Relaxed surfaces of Bi2Se3 (C2/m)

Miller indices refer to the conventional cell with roughly a = 14.7 Å, b = 4.0 Å, c = 9.2 Å, beta = 93.3°. A slab's termination, or an adsorbate's site, needn't be the most stable one. Unless it was free, the lattice is the bulk crystal's, which may come from another functional.

A (001) slab with N added as an adsorbate (8 Bi, 1 N and 12 Se atoms, net moment 1 μB), relaxed in RPBE with the first 12 atoms held:
21
Lattice="2.022 7.4617 0 -8.0881 0 0 0 0 21.4189" pbc="T T F"
Se -4.044 7.059 5.749
Se 0 7.059 5.749
Se -4.044 3.172 5.896
Se 0 3.172 5.896
Bi -4.044 0.77 7.242
Bi 0 0.77 7.242
Bi -6.066 4.409 7.567
Bi -2.022 4.409 7.567
Se -6.066 2.346 9.383
Se -2.022 2.346 9.383
Se -4.044 5.749 9.535
Se 0 5.749 9.535
Bi -3.989 3.628 11.341
Bi 0.112 3.593 11.484
Bi 1.882 7.327 11.512
Bi -1.988 7.109 11.637
N -7.162 1.541 12.705
Se -5.984 5.007 13.013
Se -2.1 0.938 13.088
Se -2.017 4.81 13.109
Se -5.503 1.379 13.385

A (001) slab with N added as an adsorbate (8 Bi, 1 N and 12 Se atoms, net moment 1 μB), relaxed in RPBE with the first 12 atoms held:
21
Lattice="2.022 7.4617 0 -8.0881 0 0 0 0 21.4189" pbc="T T F"
Se -4.044 7.059 5.749
Se 0 7.059 5.749
Se -4.044 3.172 5.896
Se 0 3.172 5.896
Bi -4.044 0.77 7.242
Bi 0 0.77 7.242
Bi -6.066 4.409 7.567
Bi -2.022 4.409 7.567
Se -6.066 2.346 9.383
Se -2.022 2.346 9.383
Se -4.044 5.749 9.535
Se 0 5.749 9.535
Bi 1.844 7.281 11.328
Bi -4.056 3.512 11.454
Bi 0.17 3.552 11.514
Bi -2.02 6.971 11.622
N -6.034 2.333 12.556
Se -6.062 5.135 12.949
Se -2.114 1.04 12.954
Se -1.983 4.752 13.171
Se -6.151 0.678 13.251

A (001) slab (8 Bi and 12 Se atoms), relaxed in RPBE with the first 12 atoms held:
20
Lattice="2.022 7.4617 0 -8.0881 0 0 0 0 21.4189" pbc="T T F"
Se -4.044 7.059 5.749
Se 0 7.059 5.749
Se -4.044 3.172 5.896
Se 0 3.172 5.896
Bi -4.044 0.77 7.242
Bi 0 0.77 7.242
Bi -6.066 4.409 7.567
Bi -2.022 4.409 7.567
Se -6.066 2.346 9.383
Se -2.022 2.346 9.383
Se -4.044 5.749 9.535
Se 0 5.749 9.535
Bi -4.044 3.679 11.352
Bi -0.001 3.675 11.35
Bi -6.078 7.308 11.669
Bi -2.033 7.314 11.67
Se -6.064 4.911 13.021
Se -2.018 4.914 13.018
Se -6.076 1.038 13.148
Se -2.027 1.038 13.152
